Relaxed structures from a DFT study of a regular C-C bond near the interface of SiO2 on the polar faces of 4H-SiC (model 4)

They can include metastable forms and reference structures, such as a clean host or a free molecule. Learned potentials proposed many of the starting structures, and made any amorphous part.

A reaction's end (C92H10O62Si118), relaxed in r2SCAN:
282
Lattice="11.0972 0 0 -0.4268 11.089 0 -0.2095 -0.4619 25.8273" pbc="T T T"
C 8.886 4.117 0.646
C 10.213 9.212 0.553
C 1.646 0.39 0.708
C 9.739 1.12 0.717
C 6.714 1.915 0.687
C 0.763 3.326 0.709
C 7.177 9.962 0.684
C 4.182 10.662 0.74
C 3.77 2.571 0.827
C 5.922 4.713 0.81
C 2.947 5.53 0.776
C -0.043 6.276 0.759
C 8.046 7.029 0.789
C 5.072 7.733 0.824
C 2.183 8.557 0.762
Si 6.316 0.149 1.256
Si 0.352 1.605 1.342
Si 8.452 2.368 1.298
Si 10.595 4.566 1.34
Si 1.68 6.784 1.302
Si 9.77 7.517 1.307
Si 0.805 9.744 1.308
Si 8.921 10.456 1.257
Si 3.35 0.838 1.374
Si 2.48 3.814 1.354
Si 7.629 5.301 1.372
Si 4.645 6.003 1.361
Si 6.771 8.236 1.381
Si 5.446 3.054 1.515
Si 3.842 8.968 1.512
C 6.35 0.126 3.195
C 0.364 1.596 3.232
C 8.472 2.347 3.211
C 10.604 4.555 3.235
C 1.663 6.787 3.218
C 9.766 7.522 3.216
C 0.796 9.723 3.213
C 8.913 10.459 3.182
C 3.355 0.844 3.264
C 5.478 3.057 3.348
C 2.491 3.81 3.254
C 7.626 5.291 3.262
C 4.657 6.015 3.263
C 6.777 8.254 3.265
C 3.81 8.983 3.346
Si 9.751 1.102 3.839
Si -0.052 6.289 3.846
Si 10.185 9.236 3.848
Si 7.203 9.983 3.846
Si 1.643 0.359 3.864
Si 6.78 1.83 3.884
Si 3.76 2.571 3.909
Si 0.784 3.322 3.867
Si 8.904 4.059 3.872
Si 5.926 4.796 3.91
Si 2.932 5.539 3.863
Si 8.063 7.022 3.872
Si 5.086 7.74 3.913
Si 2.076 8.495 3.881
Si 4.23 10.724 3.893
C 9.751 1.101 5.74
C -0.058 6.281 5.74
C 10.183 9.24 5.741
C 7.2 9.982 5.746
C 1.645 0.362 5.753
C 6.779 1.835 5.773
C 3.775 2.575 5.782
C 0.785 3.318 5.753
C 8.905 4.053 5.761
C 5.925 4.797 5.784
C 2.93 5.54 5.75
C 8.055 7.017 5.76
C 5.074 7.751 5.786
C 2.071 8.499 5.763
C 4.223 10.721 5.775
Si 8.054 0.607 6.402
Si 5.07 1.349 6.412
Si 2.065 2.092 6.394
Si 10.181 2.821 6.395
Si 7.205 3.561 6.409
Si 4.21 4.305 6.39
Si 1.219 5.045 6.374
Si 9.333 5.781 6.384
Si 6.348 6.521 6.408
Si 3.357 7.263 6.391
Si 0.362 8.006 6.384
Si 8.476 8.747 6.382
Si 5.499 9.485 6.405
Si 2.507 10.226 6.391
Si 10.606 10.964 6.381
C -0.063 -0.118 8.276
C 8.05 0.608 8.301
C 5.07 1.344 8.307
C 2.069 2.1 8.28
C 10.18 2.82 8.3
C 7.205 3.561 8.307
C 4.213 4.299 8.271
C 1.219 5.044 8.261
C 9.327 5.779 8.277
C 6.334 6.52 8.293
C 3.356 7.261 8.278
C 0.361 8.007 8.279
C 8.47 8.746 8.278
C 5.496 9.485 8.306
C 2.507 10.227 8.282
Si 1.651 0.378 8.893
Si 9.75 1.094 8.938
Si 6.775 1.84 8.942
Si 3.783 2.579 8.899
Si 0.789 3.332 8.916
Si 8.913 4.058 8.935
Si 5.913 4.79 8.912
Si 2.931 5.526 8.882
Si -0.06 6.269 8.887
Si 8.04 7.014 8.894
Si 5.058 7.76 8.92
Si 2.078 8.497 8.894
Si 10.176 9.249 8.895
Si 7.204 9.977 8.937
Si 4.21 10.709 8.94
C 2.934 5.511 10.749
C 1.656 0.39 10.763
C 9.741 1.091 10.845
C 6.773 1.842 10.84
C 3.786 2.572 10.771
C 0.787 3.339 10.813
C 8.917 4.063 10.841
C 5.905 4.784 10.796
C -0.056 6.267 10.762
C 8.032 7.012 10.764
C 5.053 7.762 10.816
C 2.077 8.492 10.771
C 10.179 9.254 10.774
C 7.203 9.98 10.842
C 4.207 10.703 10.849
Si 9.757 7.511 11.333
Si 3.359 0.877 11.439
Si 0.36 1.605 11.412
Si 5.464 3.058 11.447
Si 2.518 3.785 11.416
Si 7.607 5.287 11.42
Si 4.62 6.024 11.399
Si 1.662 6.746 11.358
Si 6.771 8.251 11.435
Si 0.805 9.751 11.357
Si 6.347 0.119 11.485
Si 8.477 2.345 11.491
Si 10.622 4.58 11.497
Si 3.756 8.973 11.482
Si 8.909 10.445 11.517
C 1.697 6.692 13.202
C 9.75 7.507 13.151
C 0.844 9.794 13.197
C 0.341 1.61 13.268
C 2.629 3.667 13.318
C 7.568 5.275 13.304
C 4.599 6.028 13.271
C 6.777 8.245 13.328
C 6.343 0.122 13.388
C 3.391 1.025 13.364
C 8.455 2.36 13.414
C 5.309 3.012 13.365
C 10.65 4.603 13.508
C 3.733 8.972 13.457
C 8.916 10.415 13.548
C 3.771 2.577 13.788
Si 8.098 7.015 13.828
Si 1.649 0.41 13.868
Si 5.813 4.774 13.901
Si 2.932 5.458 13.882
Si 0.001 6.476 13.943
Si 5.087 7.707 13.935
Si 1.901 8.424 13.933
Si 10.348 9.103 13.945
Si 9.767 1.112 14.001
Si 6.725 1.863 14.016
Si 0.86 3.279 13.967
Si 8.862 4.112 14.029
Si 4.183 10.75 13.975
Si 7.134 9.94 14.071
H 3.755 2.595 14.879
C 0.381 8.014 15.158
O 8.428 6.98 15.441
O 1.42 0.395 15.508
O 5.649 4.897 15.531
O 2.815 5.42 15.516
O 10.017 1.237 15.635
O 6.907 1.935 15.648
O 0.894 2.998 15.609
O 5.365 7.503 15.552
O 4.238 10.647 15.618
O 8.606 4.35 15.656
O 6.763 9.872 15.704
Si 0.438 1.526 16.174
H 0.383 8.074 16.239
Si 8.452 5.747 16.498
Si 5.604 6.205 16.512
Si 5.443 10.215 16.623
H 3.415 1.151 16.849
H 3.158 1.82 17.031
Si 2.893 5.498 17.127
Si 6.722 1.864 17.25
O 7.037 6.021 17.303
O 9.777 5.752 17.411
O 1.439 6.106 17.533
O 4.299 6.273 17.478
O 6.207 0.38 17.576
O 5.567 2.921 17.628
O 0.533 1.458 17.761
O 4.87 9.194 17.769
O 3.195 4.121 17.928
O 8.029 2.003 18.216
Si -0.027 6.222 18.241
O -0.348 7.78 18.577
Si 4.482 3.466 18.688
Si 0.235 0.891 19.238
O 10.492 10.398 19.163
Si 4.579 9.631 19.318
O 3.934 -0.251 19.453
O 3.786 2.313 19.534
O 0.048 5.254 19.558
Si -0.018 8.966 19.627
O 5.382 4.362 19.717
O 10.122 1.8 19.833
Si 8.5 1.976 19.784
O 1.584 9.027 19.765
O 5.959 10.015 20.008
O 1.597 0.967 20.111
Si 3.215 0.984 20.198
O 2.252 6.485 20.232
O 4.029 8.383 20.201
O 7.91 3.385 20.379
Si 2.528 8.037 20.63
O 7.964 0.767 20.739
Si 1.091 5.466 20.76
Si 6.438 3.898 20.871
O 8.252 9.272 20.936
O 10.581 8.492 21.096
Si 7.07 10.35 21.088
O 1.822 4.166 21.399
O 5.806 2.598 21.593
O 8.581 6.749 21.73
O 3.649 1.071 21.77
Si 9.155 8.261 21.8
O 6.552 5.133 21.904
O 0.401 6.183 22.039
O 2.146 8.221 22.211
Si 4.574 2.159 22.522
O 6.557 10.076 22.606
Si 7.501 6.108 22.762
Si 2.45 4.377 22.9
O 3.788 3.508 22.956
Si 1.395 7.03 23.036
O 2.622 5.958 23.303
O 6.644 7.381 23.383
O 9.187 8.568 23.407
Si 6.253 8.949 23.736
O 5.209 1.539 23.888
O 8.255 5.181 23.902
O 4.645 9.032 23.949
O 7.655 2.553 24.046
O 2.972 -0.347 24.142
O 1.007 1.436 24.107
O 10.123 3.246 24.093
O 1.469 3.936 24.081
O -0.02 10.065 24.074
O 0.332 7.472 24.178
Si 10.375 8.684 24.515
Si 8.658 3.73 24.581
Si 1.476 0.006 24.68
Si 0.478 2.848 24.69
Si 6.275 2.277 24.861
Si 3.47 9.624 24.875
O 7.043 9.47 25.055
O 5.743 3.837 25.218
O 2.458 8.326 25.2
H 9.534 0.668 25.444
H 2.775 5.078 25.513
H -0.257 5.797 25.491
H 7.797 6.568 25.526
H 3.626 2.121 25.561
H 4.803 7.277 25.559

A reaction's end (C92H10O62Si118), relaxed in r2SCAN:
282
Lattice="11.0972 0 0 -0.4268 11.089 0 -0.2095 -0.4619 25.8273" pbc="T T T"
C 8.885 4.119 0.643
C 10.216 9.213 0.554
C 1.646 0.392 0.71
C 9.739 1.122 0.717
C 6.713 1.916 0.687
C 0.762 3.327 0.711
C 7.176 9.963 0.681
C 4.181 10.665 0.741
C 3.769 2.574 0.829
C 5.921 4.715 0.809
C 2.947 5.533 0.778
C -0.042 6.277 0.76
C 8.047 7.031 0.787
C 5.071 7.735 0.824
C 2.183 8.559 0.766
Si 6.316 0.151 1.255
Si 0.352 1.607 1.345
Si 8.451 2.37 1.296
Si 10.595 4.568 1.341
Si 1.681 6.787 1.306
Si 9.771 7.519 1.308
Si 0.806 9.746 1.312
Si 8.921 10.457 1.255
Si 3.35 0.841 1.376
Si 2.48 3.816 1.356
Si 7.628 5.303 1.37
Si 4.645 6.006 1.362
Si 6.771 8.237 1.379
Si 5.446 3.056 1.516
Si 3.843 8.971 1.514
C 6.351 0.129 3.195
C 0.367 1.599 3.234
C 8.473 2.349 3.21
C 10.606 4.557 3.235
C 1.666 6.791 3.221
C 9.768 7.524 3.216
C 0.799 9.726 3.216
C 8.914 10.461 3.18
C 3.357 0.847 3.266
C 5.479 3.061 3.349
C 2.493 3.813 3.256
C 7.627 5.294 3.26
C 4.657 6.018 3.264
C 6.777 8.256 3.262
C 3.812 8.988 3.348
Si 9.754 1.104 3.837
Si -0.049 6.291 3.847
Si 10.187 9.239 3.847
Si 7.203 9.985 3.844
Si 1.646 0.364 3.869
Si 6.781 1.833 3.884
Si 3.762 2.574 3.913
Si 0.787 3.324 3.871
Si 8.907 4.062 3.87
Si 5.927 4.8 3.91
Si 2.935 5.542 3.867
Si 8.065 7.025 3.869
Si 5.087 7.744 3.914
Si 2.079 8.499 3.885
Si 4.231 10.728 3.896
C 9.757 1.104 5.736
C -0.053 6.284 5.741
C 10.187 9.244 5.74
C 7.2 9.985 5.742
C 1.651 0.368 5.759
C 6.781 1.837 5.773
C 3.779 2.579 5.787
C 0.792 3.32 5.758
C 8.91 4.057 5.757
C 5.927 4.802 5.784
C 2.933 5.542 5.756
C 8.059 7.022 5.755
C 5.074 7.757 5.787
C 2.076 8.503 5.768
C 4.225 10.727 5.779
Si 8.06 0.608 6.394
Si 5.071 1.354 6.419
Si 2.073 2.096 6.405
Si 10.186 2.824 6.394
Si 7.209 3.565 6.402
Si 4.212 4.307 6.398
Si 1.223 5.047 6.38
Si 9.338 5.785 6.381
Si 6.351 6.53 6.402
Si 3.359 7.264 6.399
Si 0.367 8.009 6.385
Si 8.479 8.753 6.377
Si 5.5 9.491 6.408
Si 2.511 10.229 6.398
Si 10.612 10.968 6.38
C -0.052 -0.113 8.274
C 8.061 0.607 8.286
C 5.074 1.351 8.318
C 2.082 2.105 8.299
C 10.187 2.822 8.298
C 7.211 3.567 8.295
C 4.219 4.303 8.282
C 1.224 5.044 8.268
C 9.332 5.785 8.273
C 6.34 6.536 8.281
C 3.357 7.259 8.29
C 0.366 8.011 8.279
C 8.475 8.755 8.269
C 5.494 9.493 8.313
C 2.512 10.23 8.292
Si 1.659 0.382 8.906
Si 9.757 1.095 8.928
Si 6.793 1.838 8.922
Si 3.795 2.587 8.934
Si 0.794 3.332 8.926
Si 8.918 4.063 8.925
Si 5.926 4.808 8.894
Si 2.932 5.52 8.902
Si -0.055 6.273 8.887
Si 8.046 7.026 8.882
Si 5.059 7.765 8.924
Si 2.082 8.498 8.903
Si 10.181 9.256 8.887
Si 7.206 9.983 8.932
Si 4.209 10.718 8.957
C 8.041 7.033 10.748
C 1.664 0.395 10.778
C 9.75 1.086 10.83
C 6.809 1.835 10.801
C 3.823 2.588 10.833
C 0.79 3.334 10.825
C 8.923 4.071 10.827
C 5.93 4.818 10.762
C 2.932 5.497 10.779
C -0.05 6.274 10.761
C 5.05 7.766 10.821
C 2.08 8.492 10.783
C 10.182 9.261 10.762
C 7.2 9.986 10.836
C 4.201 10.717 10.877
Si 9.762 7.522 11.323
Si 0.357 1.598 11.419
Si 5.563 3.092 11.403
Si 7.627 5.315 11.401
Si 4.625 6.023 11.402
Si 1.667 6.744 11.373
Si 6.769 8.258 11.43
Si 0.802 9.75 11.359
Si 6.349 0.133 11.484
Si 3.354 0.895 11.49
Si 8.503 2.345 11.473
Si 2.513 3.766 11.472
Si 10.62 4.588 11.487
Si 3.756 8.981 11.498
Si 8.906 10.444 11.505
C 9.756 7.52 13.137
C 1.699 6.679 13.22
C 0.802 9.749 13.198
C 0.324 1.586 13.277
C 5.739 3.141 13.253
C 7.621 5.348 13.28
C 4.598 6.009 13.275
C 6.766 8.25 13.323
C 6.335 0.153 13.389
C 3.271 0.956 13.425
C 8.54 2.359 13.394
C 2.47 3.648 13.397
H 4.748 2.842 13.51
C 10.597 4.635 13.484
C 3.727 8.983 13.477
C 8.897 10.401 13.526
Si 8.12 7.05 13.821
Si 1.57 0.332 13.885
Si 5.922 4.852 13.876
Si 2.922 5.426 13.908
Si -0.009 6.481 13.938
Si 5.075 7.705 13.939
Si 1.889 8.412 13.947
Si 10.324 9.089 13.945
Si 9.765 1.081 13.987
Si 6.857 1.873 13.995
Si 0.712 3.299 13.976
Si 8.856 4.139 14.006
Si 4.163 10.775 14.007
Si 7.113 9.944 14.059
C 3.115 2.38 14.17
H 3.995 2.655 14.746
H 2.47 2.192 15.02
C 0.358 8.007 15.168
O 8.44 7.001 15.439
O 1.355 0.396 15.535
O 5.697 4.911 15.507
O 2.832 5.417 15.539
O 9.938 1.139 15.639
O 6.959 1.929 15.635
O 0.657 3.018 15.626
O 8.595 4.364 15.633
O 5.354 7.5 15.556
O 4.236 10.698 15.647
O 6.746 9.862 15.688
Si 0.329 1.506 16.189
H 0.356 8.054 16.249
Si 8.461 5.757 16.486
Si 5.618 6.202 16.509
Si 5.445 10.223 16.627
Si 2.903 5.493 17.145
Si 6.741 1.859 17.231
O 7.053 6.031 17.301
O 9.792 5.737 17.391
O 1.45 6.109 17.549
O 4.322 6.245 17.491
O 6.268 0.366 17.584
O 5.527 2.872 17.56
O 0.483 1.451 17.771
O 4.861 9.194 17.759
O 3.184 4.098 17.919
O 8.025 2.05 18.219
Si -0.025 6.206 18.24
O -0.366 7.758 18.585
Si 4.475 3.424 18.651
Si 0.216 0.87 19.249
O 10.482 10.376 19.166
Si 4.578 9.598 19.317
O 3.937 -0.285 19.48
O 3.777 2.26 19.477
O 0.042 5.231 19.554
Si -0.025 8.945 19.629
O 5.392 4.31 19.675
Si 8.488 1.977 19.79
O 1.579 9 19.752
O 10.105 1.771 19.86
O 5.967 9.952 20.003
O 1.589 0.942 20.106
Si 3.208 0.96 20.195
O 2.244 6.458 20.233
O 4.023 8.34 20.182
O 7.916 3.383 20.404
Si 2.522 8.011 20.62
O 7.915 0.763 20.716
Si 1.079 5.444 20.761
Si 6.431 3.891 20.861
O 8.274 9.295 20.948
O -0.513 8.477 21.104
Si 7.061 10.34 21.083
O 1.811 4.145 21.405
O 5.794 2.599 21.592
O 8.564 6.755 21.723
O 3.635 1.083 21.765
Si 9.155 8.261 21.807
O 6.53 5.143 21.877
O 0.391 6.166 22.038
O 2.14 8.208 22.199
Si 4.567 2.159 22.524
O 6.546 10.071 22.601
Si 7.483 6.107 22.749
Si 2.444 4.37 22.904
O 3.785 3.508 22.963
Si 1.387 7.021 23.028
O 2.616 5.952 23.298
O 6.631 7.377 23.38
O 9.185 8.559 23.414
Si 6.244 8.947 23.734
O 5.205 1.537 23.887
O 8.236 5.174 23.885
O 4.637 9.032 23.949
O 7.652 2.548 24.046
O 2.969 -0.344 24.142
O 0.999 1.435 24.108
O 10.12 3.25 24.092
O 1.467 3.935 24.088
O -0.02 10.062 24.074
O 0.333 7.468 24.174
Si 10.377 8.681 24.518
Si 8.652 3.731 24.576
Si 1.473 0.006 24.681
Si 0.472 2.847 24.693
Si 6.271 2.275 24.861
Si 3.466 9.627 24.877
O 7.037 9.47 25.052
O 5.742 3.836 25.217
O 2.453 8.33 25.203
H 9.537 0.671 25.444
H 2.774 5.081 25.515
H -0.253 5.798 25.493
H 7.8 6.569 25.524
H 3.624 2.124 25.562
H 4.8 7.279 25.559

A reaction's end (C92H10O62Si118), relaxed in HSE06:
282
Lattice="11.0972 0 0 -0.4268 11.089 0 -0.2095 -0.4619 25.8273" pbc="T T T"
C 10.215 9.21 0.565
C 1.645 0.39 0.73
C 9.737 1.121 0.732
C 6.71 1.916 0.701
C 0.762 3.328 0.726
C 8.884 4.12 0.662
C 7.175 9.96 0.68
C 3.769 2.571 0.846
C 5.921 4.712 0.82
C 2.945 5.531 0.794
C -0.042 6.279 0.777
C 8.046 7.028 0.807
C 5.069 7.734 0.843
C 2.185 8.561 0.774
C 4.18 10.662 0.762
Si 6.317 0.149 1.268
Si 8.449 2.371 1.31
Si 1.681 6.788 1.322
Si 9.77 7.518 1.324
Si 0.804 9.742 1.324
Si 8.918 10.455 1.265
Si 3.349 0.838 1.393
Si 0.35 1.606 1.359
Si 2.478 3.814 1.371
Si 10.594 4.568 1.355
Si 7.626 5.302 1.391
Si 4.645 6.002 1.377
Si 6.77 8.238 1.394
Si 5.445 3.054 1.532
Si 3.841 8.968 1.533
C 6.351 0.126 3.203
C 0.363 1.596 3.245
C 8.47 2.347 3.221
C 10.603 4.556 3.246
C 1.663 6.788 3.232
C 9.765 7.522 3.228
C 0.795 9.722 3.225
C 8.911 10.458 3.188
C 3.355 0.843 3.278
C 2.49 3.81 3.267
C 7.625 5.291 3.276
C 4.657 6.014 3.276
C 6.776 8.255 3.276
C 5.477 3.057 3.363
C 3.81 8.983 3.363
Si 9.749 1.101 3.845
Si 1.641 0.359 3.873
Si 6.781 1.83 3.893
Si 3.759 2.57 3.919
Si 0.782 3.322 3.876
Si 8.904 4.059 3.881
Si 5.925 4.795 3.921
Si 2.932 5.539 3.872
Si -0.053 6.289 3.855
Si 8.062 7.022 3.88
Si 5.086 7.739 3.922
Si 2.075 8.496 3.892
Si 10.183 9.237 3.856
Si 7.203 9.983 3.854
Si 4.23 10.724 3.902
C 9.75 1.1 5.744
C -0.059 6.28 5.746
C 10.182 9.24 5.747
C 1.644 0.361 5.759
C 6.78 1.833 5.779
C 3.774 2.574 5.79
C 0.784 3.317 5.759
C 8.905 4.052 5.766
C 5.925 4.796 5.792
C 2.93 5.539 5.757
C 8.055 7.017 5.766
C 5.075 7.75 5.792
C 2.071 8.499 5.771
C 7.2 9.982 5.751
C 4.223 10.721 5.781
Si 8.054 0.606 6.406
Si 5.07 1.348 6.416
Si 2.064 2.091 6.396
Si 10.18 2.82 6.398
Si 7.205 3.559 6.412
Si 4.209 4.304 6.394
Si 1.219 5.044 6.376
Si 9.333 5.779 6.387
Si 6.348 6.52 6.412
Si 3.357 7.262 6.394
Si 0.362 8.005 6.387
Si 8.475 8.747 6.385
Si 5.499 9.484 6.408
Si 2.507 10.226 6.394
Si 10.605 10.964 6.383
C -0.063 -0.119 8.275
C 8.05 0.606 8.301
C 5.071 1.343 8.307
C 2.069 2.1 8.279
C 10.181 2.817 8.3
C 7.205 3.559 8.307
C 4.214 4.297 8.271
C 1.219 5.042 8.259
C 9.326 5.777 8.276
C 6.334 6.518 8.293
C 3.356 7.26 8.277
C 0.36 8.005 8.278
C 8.47 8.745 8.277
C 5.496 9.484 8.306
C 2.508 10.226 8.282
Si 1.652 0.377 8.888
Si 9.749 1.092 8.936
Si 6.775 1.838 8.94
Si 3.783 2.577 8.895
Si 0.789 3.331 8.912
Si 8.914 4.056 8.932
Si 5.913 4.788 8.909
Si 2.931 5.523 8.877
Si -0.06 6.266 8.882
Si 8.039 7.012 8.888
Si 5.057 7.758 8.918
Si 2.079 8.495 8.888
Si 10.175 9.249 8.889
Si 7.204 9.976 8.935
Si 4.211 10.707 8.938
C 2.934 5.508 10.742
C 1.657 0.389 10.755
C 9.74 1.088 10.84
C 6.774 1.84 10.835
C 3.786 2.57 10.764
C 0.787 3.338 10.807
C 8.919 4.061 10.835
C 5.906 4.781 10.791
C -0.055 6.265 10.752
C 8.032 7.01 10.755
C 5.052 7.76 10.81
C 2.078 8.49 10.762
C 10.178 9.253 10.764
C 7.204 9.978 10.836
C 4.208 10.7 10.844
Si 1.663 6.743 11.345
Si 9.757 7.509 11.316
Si 0.805 9.749 11.343
Si 3.36 0.875 11.43
Si 0.36 1.603 11.4
Si 5.464 3.054 11.44
Si 2.519 3.782 11.408
Si 7.608 5.285 11.409
Si 4.62 6.022 11.389
Si 6.771 8.249 11.424
Si 6.347 0.117 11.478
Si 8.478 2.343 11.484
Si 10.623 4.579 11.49
Si 3.755 8.97 11.476
Si 8.909 10.442 11.512
C 9.75 7.506 13.13
C 1.7 6.687 13.185
C 0.846 9.795 13.179
C 0.341 1.608 13.253
C 2.636 3.656 13.307
C 7.569 5.272 13.29
C 4.599 6.025 13.258
C 6.777 8.242 13.313
C 6.345 0.12 13.378
C 3.394 1.031 13.351
C 8.456 2.359 13.403
C 5.301 3.006 13.355
C 3.729 8.969 13.444
C 10.654 4.605 13.492
C 8.918 10.409 13.534
Si 1.651 0.411 13.85
C 3.772 2.572 13.768
Si 8.1 7.012 13.808
Si 0.861 3.275 13.949
Si 5.814 4.771 13.882
Si 2.933 5.451 13.867
Si 0.003 6.477 13.919
Si 5.086 7.704 13.916
Si 1.898 8.42 13.908
Si 10.351 9.1 13.921
Si 9.768 1.107 13.982
Si 6.725 1.862 14.004
Si 8.867 4.114 14.012
Si 4.183 10.747 13.96
Si 7.133 9.935 14.057
H 3.755 2.589 14.858
C 0.382 8.012 15.128
O 8.441 6.981 15.417
O 1.42 0.394 15.487
O 5.655 4.899 15.51
O 2.814 5.414 15.5
O 5.368 7.501 15.53
O 10.019 1.225 15.614
O 6.911 1.934 15.634
O 0.886 2.991 15.588
O 8.618 4.358 15.636
O 4.241 10.641 15.601
O 6.758 9.864 15.686
Si 0.436 1.519 16.152
H 0.387 8.074 16.209
Si 8.461 5.753 16.477
Si 5.611 6.206 16.486
Si 5.442 10.209 16.607
H 3.393 1.153 16.814
H 3.167 1.833 17.005
Si 2.902 5.493 17.108
Si 6.727 1.854 17.235
O 7.045 6.027 17.273
O 9.783 5.76 17.395
O 4.305 6.272 17.449
O 1.447 6.092 17.522
O 6.219 0.37 17.555
O 5.569 2.905 17.614
O 0.524 1.448 17.739
O 4.863 9.203 17.761
O 3.217 4.123 17.913
O 8.022 1.994 18.213
Si -0.018 6.219 18.225
O -0.332 7.777 18.559
Si 4.496 3.461 18.674
O 10.504 10.391 19.145
Si 0.238 0.884 19.217
Si 4.577 9.63 19.313
O 3.943 -0.247 19.468
O 3.79 2.317 19.522
O 0.048 5.259 19.546
Si -0.016 8.96 19.614
O 5.404 4.353 19.698
O 10.116 1.775 19.818
Si 8.497 1.96 19.778
O 1.582 9.02 19.766
O 5.959 9.995 20.008
O 1.601 0.972 20.087
Si 3.217 0.994 20.194
O 2.249 6.48 20.235
O 4.021 8.378 20.186
O 7.916 3.37 20.375
Si 2.526 8.031 20.626
O 7.951 0.758 20.735
Si 1.081 5.47 20.756
Si 6.449 3.899 20.862
O 8.249 9.278 20.951
O 10.568 8.491 21.077
Si 7.059 10.344 21.094
O 1.794 4.168 21.405
O 5.807 2.614 21.596
O 8.581 6.758 21.746
O 3.644 1.1 21.766
Si 9.156 8.267 21.806
O 6.567 5.14 21.885
O 0.388 6.191 22.028
O 2.146 8.213 22.205
Si 4.573 2.182 22.519
O 6.54 10.066 22.609
Si 7.497 6.111 22.766
O 3.785 3.532 22.938
Si 2.434 4.376 22.899
Si 1.383 7.028 23.024
O 2.595 5.952 23.305
O 6.638 7.38 23.388
O 9.201 8.576 23.409
Si 6.243 8.945 23.746
O 5.201 1.573 23.891
O 8.238 5.181 23.91
O 4.639 9.031 23.975
O 0.983 1.427 24.133
O 7.654 2.557 24.072
O 10.121 3.262 24.114
O 1.478 3.912 24.088
O -0.012 10.061 24.095
O 2.971 -0.345 24.17
O 0.335 7.471 24.176
Si 10.381 8.682 24.524
Si 8.653 3.737 24.598
Si 1.474 0.005 24.703
Si 0.471 2.845 24.707
Si 6.27 2.287 24.877
Si 3.465 9.623 24.901
O 7.032 9.456 25.067
O 5.745 3.841 25.248
O 2.452 8.332 25.232
H 9.536 0.673 25.461
H 2.767 5.078 25.532
H -0.252 5.806 25.51
H 7.798 6.559 25.545
H 3.629 2.119 25.582
H 4.798 7.282 25.578
